Relaxed surfaces of CsCo3S4 (P6/mmm)

Miller indices refer to the conventional cell with roughly a = 5.5 Å, c = 7.0 Å. A slab's termination, or an adsorbate's site, needn't be the most stable one. Unless it was free, the lattice is the bulk crystal's, which may come from another functional.

A (0001) slab (12 Co, 4 Cs and 16 S atoms, net moment 16 μB), relaxed in r2SCAN with the first 17 atoms held:
32
Lattice="5.6928 0 0 0 9.5029 0 0 0 30.2838" pbc="T T F"
Cs 2.846 4.751 7.601
S 2.846 1.622 8.936
S 0 3.1 8.926
S 0 6.403 8.926
S 2.846 7.88 8.936
Co 2.846 0 10.42
Co 1.426 2.377 10.415
Co 4.267 2.377 10.415
Co 0 4.751 10.412
Co 1.426 7.126 10.415
Co 4.267 7.126 10.415
S 2.846 1.639 11.902
S 0 3.112 11.902
S 0 6.391 11.902
S 2.846 7.864 11.902
Cs 0 0 13.892
Cs 2.846 4.751 13.892
S 2.846 1.635 15.886
S 0 3.106 15.88
S 0 6.397 15.88
S 2.846 7.868 15.886
Co 2.846 0 17.378
Co 1.42 2.372 17.371
Co 4.273 2.372 17.371
Co 0 4.751 17.36
Co 1.42 7.13 17.37
Co 4.273 7.13 17.37
S 0 3.13 18.846
S 0 6.372 18.846
S 2.846 1.652 18.861
S 2.846 7.851 18.861
Cs 0 0 20.185

A (0001) slab with OH added as an adsorbate (24 Co, 8 Cs, 1 H, 1 O and 32 S atoms, net moment 33 μB), relaxed in r2SCAN with the first 34 atoms held:
66
Lattice="5.6928 9.5029 0 -5.6928 9.5029 0 0 0 30.2838" pbc="T T F"
Cs -2.846 4.751 7.601
Cs 2.846 4.751 7.601
S 0 3.1 8.926
S 0 6.403 8.926
S -2.846 7.88 8.936
S 2.846 7.88 8.936
S -2.846 11.125 8.936
S 2.846 11.125 8.936
S 0 12.603 8.926
S 0 15.906 8.926
Co 0 4.751 10.412
Co -4.267 7.126 10.415
Co -1.426 7.126 10.415
Co 1.426 7.126 10.415
Co 4.267 7.126 10.415
Co -2.846 9.503 10.42
Co 2.846 9.503 10.42
Co -4.267 11.88 10.415
Co -1.426 11.88 10.415
Co 1.426 11.88 10.415
Co 4.267 11.88 10.415
Co 0 14.254 10.412
S 0 3.112 11.902
S 0 6.391 11.902
S -2.846 7.864 11.902
S 2.846 7.864 11.902
S -2.846 11.142 11.902
S 2.846 11.142 11.902
S 0 12.615 11.902
S 0 15.893 11.902
Cs 0 0 13.892
Cs -2.846 4.751 13.892
Cs 2.846 4.751 13.892
Cs 0 9.503 13.892
S -0.079 3.12 15.849
S -0.079 6.38 15.849
S 2.901 7.827 15.886
S -2.822 8.001 15.89
S 2.871 11.003 15.89
S -2.792 11.177 15.886
S 0.059 12.652 15.879
S 0.059 15.855 15.879
Co 1.493 2.601 17.348
O 2.126 4.749 17.325
Co 1.493 6.9 17.348
Co 0.045 4.75 17.367
Co -4.211 7.138 17.376
Co -1.425 7.173 17.369
Co 2.824 9.404 17.384
Co -2.867 9.599 17.384
Co 4.268 11.83 17.369
Co -1.363 11.92 17.372
Co 1.482 11.866 17.376
Co 0.148 14.254 17.36
Co -1.363 16.587 17.372
H 2.543 4.75 18.197
S -0.068 3.134 18.868
S -0.068 6.366 18.868
S 2.884 7.789 18.858
S -2.817 7.982 18.866
S 2.876 11.022 18.866
S -2.808 11.215 18.858
S 0.055 12.681 18.854
S 0.055 15.826 18.854
Cs -5.671 9.493 20.179
Cs 0.021 9.511 20.179

A (0001) slab with O2H added as an adsorbate (24 Co, 8 Cs, 1 H, 2 O and 32 S atoms, net moment 33 μB), relaxed in r2SCAN with the first 34 atoms held:
67
Lattice="5.6928 9.5029 0 -5.6928 9.5029 0 0 0 30.2838" pbc="T T F"
Cs -2.846 4.751 7.601
Cs 2.846 4.751 7.601
S 0 3.1 8.926
S 0 6.403 8.926
S -2.846 7.88 8.936
S 2.846 7.88 8.936
S -2.846 11.125 8.936
S 2.846 11.125 8.936
S 0 12.603 8.926
S 0 15.906 8.926
Co 0 4.751 10.412
Co -4.267 7.126 10.415
Co -1.426 7.126 10.415
Co 1.426 7.126 10.415
Co 4.267 7.126 10.415
Co -2.846 9.503 10.42
Co 2.846 9.503 10.42
Co -4.267 11.88 10.415
Co -1.426 11.88 10.415
Co 1.426 11.88 10.415
Co 4.267 11.88 10.415
Co 0 14.254 10.412
S 0 3.112 11.902
S 0 6.391 11.902
S -2.846 7.864 11.902
S 2.846 7.864 11.902
S -2.846 11.142 11.902
S 2.846 11.142 11.902
S 0 12.615 11.902
S 0 15.893 11.902
Cs 0 0 13.892
Cs -2.846 4.751 13.892
Cs 2.846 4.751 13.892
Cs 0 9.503 13.892
S -2.858 7.91 15.828
S 0.02 3.149 15.881
S -0.012 6.398 15.894
S 2.866 7.851 15.862
S 2.893 11.101 15.877
S -2.849 11.164 15.856
S 0.036 12.586 15.889
S -0.019 15.817 15.855
Co -1.431 7.22 17.348
Co -2.847 9.533 17.343
Co -1.415 11.84 17.344
Co 0.038 14.228 17.335
Co -1.395 16.625 17.346
Co 1.403 16.643 17.34
Co 1.42 2.392 17.366
Co -1.464 2.5 17.411
Co -0.182 4.766 17.4
Co 1.428 7.137 17.356
Co 2.849 9.469 17.37
Co 1.435 11.771 17.363
O -2.187 4.419 17.579
S -0.009 6.439 18.83
S 2.87 7.818 18.845
S -2.833 11.158 18.841
S 0.012 12.617 18.803
S -0.019 15.808 18.824
S 0.097 3.141 18.905
O -2.59 4.68 18.945
S -2.858 7.91 18.851
S 2.853 11.066 18.892
H 2.137 14.088 18.856
Cs 0.015 9.517 20.211
Cs 5.684 9.497 20.207

A (0001) slab with O2H added as an adsorbate (24 Co, 8 Cs, 1 H, 2 O and 32 S atoms, net moment 31 μB), relaxed in r2SCAN with the first 34 atoms held:
67
Lattice="5.6928 9.5029 0 -5.6928 9.5029 0 0 0 30.2838" pbc="T T F"
Cs -2.846 4.751 7.601
Cs 2.846 4.751 7.601
S 0 3.1 8.926
S 0 6.403 8.926
S -2.846 7.88 8.936
S 2.846 7.88 8.936
S -2.846 11.125 8.936
S 2.846 11.125 8.936
S 0 12.603 8.926
S 0 15.906 8.926
Co 0 4.751 10.412
Co -4.267 7.126 10.415
Co -1.426 7.126 10.415
Co 1.426 7.126 10.415
Co 4.267 7.126 10.415
Co -2.846 9.503 10.42
Co 2.846 9.503 10.42
Co -4.267 11.88 10.415
Co -1.426 11.88 10.415
Co 1.426 11.88 10.415
Co 4.267 11.88 10.415
Co 0 14.254 10.412
S 0 3.112 11.902
S 0 6.391 11.902
S -2.846 7.864 11.902
S 2.846 7.864 11.902
S -2.846 11.142 11.902
S 2.846 11.142 11.902
S 0 12.615 11.902
S 0 15.893 11.902
Cs 0 0 13.892
Cs -2.846 4.751 13.892
Cs 2.846 4.751 13.892
Cs 0 9.503 13.892
S -0.053 3.131 15.848
S 0.021 12.619 15.843
S -0.023 15.906 15.848
S -0.026 6.399 15.859
S -2.865 7.885 15.913
S 2.819 7.854 15.854
S -2.851 11.096 15.947
S 2.847 11.115 15.861
Co -0.052 4.765 17.34
Co 1.395 7.127 17.346
Co 4.248 7.124 17.34
Co 1.427 11.868 17.341
Co 0.021 14.263 17.323
Co 1.35 2.441 17.363
Co -1.444 7.08 17.367
Co -2.869 9.438 17.435
Co 2.828 9.481 17.352
Co -1.365 11.943 17.382
Co 4.248 11.865 17.353
Co 1.397 16.582 17.358
S -2.867 11.159 18.617
S -0.064 3.158 18.847
S 0 6.369 18.84
S 2.823 7.835 18.836
S 2.831 11.12 18.841
S 0.064 12.668 18.835
S -0.045 15.858 18.825
S -2.875 7.785 18.858
Cs 5.652 9.439 20.189
Cs -0.048 9.503 20.184
O -3.002 11.136 20.335
H 1.734 3.273 20.476
O -3.102 12.489 20.857

A (0001) slab with O2H added as an adsorbate (24 Co, 8 Cs, 1 H, 2 O and 32 S atoms, net moment 31 μB), relaxed in r2SCAN with the first 34 atoms held:
67
Lattice="5.6928 9.5029 0 -5.6928 9.5029 0 0 0 30.2838" pbc="T T F"
Cs -2.846 4.751 7.601
Cs 2.846 4.751 7.601
S 0 3.1 8.926
S 0 6.403 8.926
S -2.846 7.88 8.936
S 2.846 7.88 8.936
S -2.846 11.125 8.936
S 2.846 11.125 8.936
S 0 12.603 8.926
S 0 15.906 8.926
Co 0 4.751 10.412
Co -4.267 7.126 10.415
Co -1.426 7.126 10.415
Co 1.426 7.126 10.415
Co 4.267 7.126 10.415
Co -2.846 9.503 10.42
Co 2.846 9.503 10.42
Co -4.267 11.88 10.415
Co -1.426 11.88 10.415
Co 1.426 11.88 10.415
Co 4.267 11.88 10.415
Co 0 14.254 10.412
S 0 3.112 11.902
S 0 6.391 11.902
S -2.846 7.864 11.902
S 2.846 7.864 11.902
S -2.846 11.142 11.902
S 2.846 11.142 11.902
S 0 12.615 11.902
S 0 15.893 11.902
Cs 0 0 13.892
Cs -2.846 4.751 13.892
Cs 2.846 4.751 13.892
Cs 0 9.503 13.892
S -0.053 3.108 15.822
S 0.006 6.418 15.837
S 2.883 7.837 15.843
S -2.814 7.956 15.939
S 2.801 11.104 15.855
S 0.01 12.633 15.89
S 0.065 15.916 15.859
S -2.825 11.13 15.996
Co -0.044 4.761 17.297
Co 1.449 7.108 17.326
Co 2.853 9.464 17.341
Co 4.235 11.859 17.321
Co -1.379 16.628 17.336
Co 1.336 2.458 17.372
Co -4.232 7.119 17.376
Co -1.392 7.111 17.364
Co 1.424 11.866 17.367
Co -1.375 11.997 17.444
Co 0.06 14.292 17.354
Co -2.829 9.484 17.488
S -2.891 11.229 18.676
S -0.118 3.178 18.813
S 0.047 6.342 18.81
S 2.878 7.812 18.82
S 2.85 11.1 18.833
S 0.023 15.902 18.842
S -2.805 7.814 18.88
S 0.096 12.709 18.88
Cs 0.1 9.382 20.181
Cs -5.678 9.504 20.202
O -3.151 11.546 20.367
H -1.458 12.306 20.77
O -1.912 11.513 21.118

A (0001) slab with O2H added as an adsorbate (24 Co, 8 Cs, 1 H, 2 O and 32 S atoms, net moment 31 μB), relaxed in r2SCAN with the first 34 atoms held:
67
Lattice="5.6928 9.5029 0 -5.6928 9.5029 0 0 0 30.2838" pbc="T T F"
Cs -2.846 4.751 7.601
Cs 2.846 4.751 7.601
S 0 3.1 8.926
S 0 6.403 8.926
S -2.846 7.88 8.936
S 2.846 7.88 8.936
S -2.846 11.125 8.936
S 2.846 11.125 8.936
S 0 12.603 8.926
S 0 15.906 8.926
Co 0 4.751 10.412
Co -4.267 7.126 10.415
Co -1.426 7.126 10.415
Co 1.426 7.126 10.415
Co 4.267 7.126 10.415
Co -2.846 9.503 10.42
Co 2.846 9.503 10.42
Co -4.267 11.88 10.415
Co -1.426 11.88 10.415
Co 1.426 11.88 10.415
Co 4.267 11.88 10.415
Co 0 14.254 10.412
S 0 3.112 11.902
S 0 6.391 11.902
S -2.846 7.864 11.902
S 2.846 7.864 11.902
S -2.846 11.142 11.902
S 2.846 11.142 11.902
S 0 12.615 11.902
S 0 15.893 11.902
Cs 0 0 13.892
Cs -2.846 4.751 13.892
Cs 2.846 4.751 13.892
Cs 0 9.503 13.892
S -0.004 3.131 15.925
S 0.015 6.432 15.873
S -2.851 7.853 15.866
S 2.882 7.869 15.87
S -2.828 11.113 15.861
S 2.834 11.12 15.878
S 0.001 12.603 15.866
S 0.009 15.885 15.865
Co 0.014 4.831 17.343
Co 0.009 14.244 17.346
Co -1.414 7.183 17.356
Co 1.438 7.193 17.354
Co -2.825 9.482 17.358
Co 2.826 9.487 17.372
Co -4.215 11.819 17.379
Co 4.215 11.83 17.397
Co -1.412 11.858 17.353
Co 1.408 11.862 17.362
Co -1.406 16.617 17.361
Co 1.428 16.613 17.357
S 0.005 3.184 18.6
S 0.017 6.411 18.817
S -0.008 12.632 18.837
S 0.012 15.858 18.837
S -2.857 7.844 18.853
S 2.88 7.843 18.859
S -2.803 11.115 18.858
S 2.794 11.121 18.872
Cs -5.677 9.493 20.2
Cs -0.006 9.504 20.211
O -0.104 3.231 20.297
H 0.759 4.902 20.504
O 0.996 4.008 20.831

A (0001) slab (24 Co, 8 Cs and 32 S atoms, net moment 32 μB), relaxed in r2SCAN with the first 34 atoms held:
64
Lattice="5.6928 9.5029 0 -5.6928 9.5029 0 0 0 30.2838" pbc="T T F"
Cs -2.846 4.751 7.601
Cs 2.846 4.751 7.601
S 0 3.1 8.926
S 0 6.403 8.926
S -2.846 7.88 8.936
S 2.846 7.88 8.936
S -2.846 11.125 8.936
S 2.846 11.125 8.936
S 0 12.603 8.926
S 0 15.906 8.926
Co 0 4.751 10.412
Co -4.267 7.126 10.415
Co -1.426 7.126 10.415
Co 1.426 7.126 10.415
Co 4.267 7.126 10.415
Co -2.846 9.503 10.42
Co 2.846 9.503 10.42
Co -4.267 11.88 10.415
Co -1.426 11.88 10.415
Co 1.426 11.88 10.415
Co 4.267 11.88 10.415
Co 0 14.254 10.412
S 0 3.112 11.902
S 0 6.391 11.902
S -2.846 7.864 11.902
S 2.846 7.864 11.902
S -2.846 11.142 11.902
S 2.846 11.142 11.902
S 0 12.615 11.902
S 0 15.893 11.902
Cs 0 0 13.892
Cs -2.846 4.751 13.892
Cs 2.846 4.751 13.892
Cs 0 9.503 13.892
S 0.002 3.112 15.88
S 0.012 6.406 15.881
S -2.835 7.873 15.888
S 2.859 7.876 15.889
S -2.846 11.14 15.887
S 2.848 11.144 15.887
S -0.002 12.613 15.879
S 0.01 15.907 15.88
Co -1.42 2.384 17.371
Co 1.422 2.379 17.371
Co 0.01 4.759 17.357
Co -4.261 7.135 17.372
Co -1.41 7.134 17.372
Co 1.433 7.137 17.372
Co -2.848 9.507 17.381
Co 2.844 9.511 17.381
Co -1.421 11.882 17.37
Co 1.421 11.884 17.37
Co 0.024 14.259 17.356
Co -1.411 16.638 17.372
S 0.002 3.14 18.845
S 0.012 6.377 18.847
S -0.002 12.642 18.845
S 0.011 15.877 18.846
S -2.836 7.855 18.864
S 2.858 7.858 18.864
S -2.845 11.16 18.863
S 2.848 11.165 18.863
Cs 0.003 0.007 20.178
Cs 0.005 9.509 20.181
